Relaxed crystal structures

Sc3Ti2Ge3 (P63/mcm), relaxed in r2SCAN:
{"group": "P6_3/mcm", "cell": {"a": 7.828, "c": 5.545}, "sites": [["Ti", "4d", "1/3", "2/3", 0], ["Sc", "6g", 0.2461, 0, 0.25], ["Ge", "6g", 0.6038, 0, 0.25]]}

Sc3Hf2Ge3 (P63/mcm), relaxed in r2SCAN:
{"group": "P6_3/mcm", "cell": {"a": 7.967, "c": 5.741}, "sites": [["Hf", "4d", "1/3", "2/3", 0], ["Sc", "6g", 0.2438, 0, 0.25], ["Ge", "6g", 0.608, 0, 0.25]]}

Sc3Hf2Ga3 (P63/mcm), relaxed in r2SCAN:
{"group": "P6_3/mcm", "cell": {"a": 7.984, "c": 5.933}, "sites": [["Hf", "4d", "1/3", "2/3", 0], ["Sc", "6g", 0.2405, 0, 0.25], ["Ga", "6g", 0.6017, 0, 0.25]]}

Sc3Hf2Ga3 (P63/mcm), no spin, relaxed in r2SCAN:
{"group": "P6_3/mcm", "cell": {"a": 7.984, "c": 5.933}, "sites": [["Sc", "6g", 0.2404, 0, 0.25], ["Hf", "4d", "1/3", "2/3", 0], ["Ga", "6g", 0.6016, 0, 0.25]]}

Sc3Hf2Sn3 (P63/mcm), relaxed in r2SCAN:
{"group": "P6_3/mcm", "cell": {"a": 8.458, "c": 5.904}, "sites": [["Hf", "4d", "1/3", "2/3", 0], ["Sc", "6g", 0.2412, 0, 0.25], ["Sn", "6g", 0.6076, 0, 0.25]]}

Sc5Al3 (P63/mcm), relaxed in r2SCAN:
{"group": "P6_3/mcm", "cell": {"a": 8.308, "c": 5.881}, "sites": [["Sc", "4d", "1/3", "2/3", 0], ["Sc", "6g", 0.2391, 0, 0.25], ["Al", "6g", 0.5974, 0, 0.25]]}

Sc3Ti2Si3 (P63/mcm), relaxed in r2SCAN:
{"group": "P6_3/mcm", "cell": {"a": 7.756, "c": 5.446}, "sites": [["Ti", "4d", "1/3", "2/3", 0], ["Sc", "6g", 0.2457, 0, 0.25], ["Si", "6g", 0.5999, 0, 0.25]]}

Sc3Hf2In3 (P63/mcm), relaxed in r2SCAN:
{"group": "P6_3/mcm", "cell": {"a": 8.479, "c": 6}, "sites": [["Hf", "4d", "1/3", "2/3", 0], ["Sc", "6g", 0.2369, 0, 0.25], ["In", "6g", 0.603, 0, 0.25]]}

Sc3Hf2Sn3 (Cmcm), relaxed in r2SCAN:
{"group": "Cmcm", "cell": {"a": 14.444, "b": 8.436, "c": 5.886}, "sites": [["Sc", "8e", 0.3316, 0, 0], ["Sc", "4c", 0, 0.2405, 0.25], ["Hf", "8g", 0.1198, 0.8807, 0.25], ["Sn", "4c", 0, 0.6076, 0.25], ["Sn", "8g", 0.3043, 0.6977, 0.25]]}

Sc3Hf2Sn3 (Pnma), relaxed in r2SCAN:
{"group": "Pnma", "cell": {"a": 11.111, "b": 8.753, "c": 7.595}, "sites": [["Hf", "8d", 0.0636, 0.0645, 0.1911], ["Sc", "4c", 0.2299, 0.25, 0.8239], ["Sc", "4c", 0.2849, 0.25, 0.3351], ["Sc", "4c", 0.0038, 0.25, 0.522], ["Sn", "8d", 0.326, 0.0058, 0.0634], ["Sn", "4c", 0.4713, 0.25, 0.5966]]}
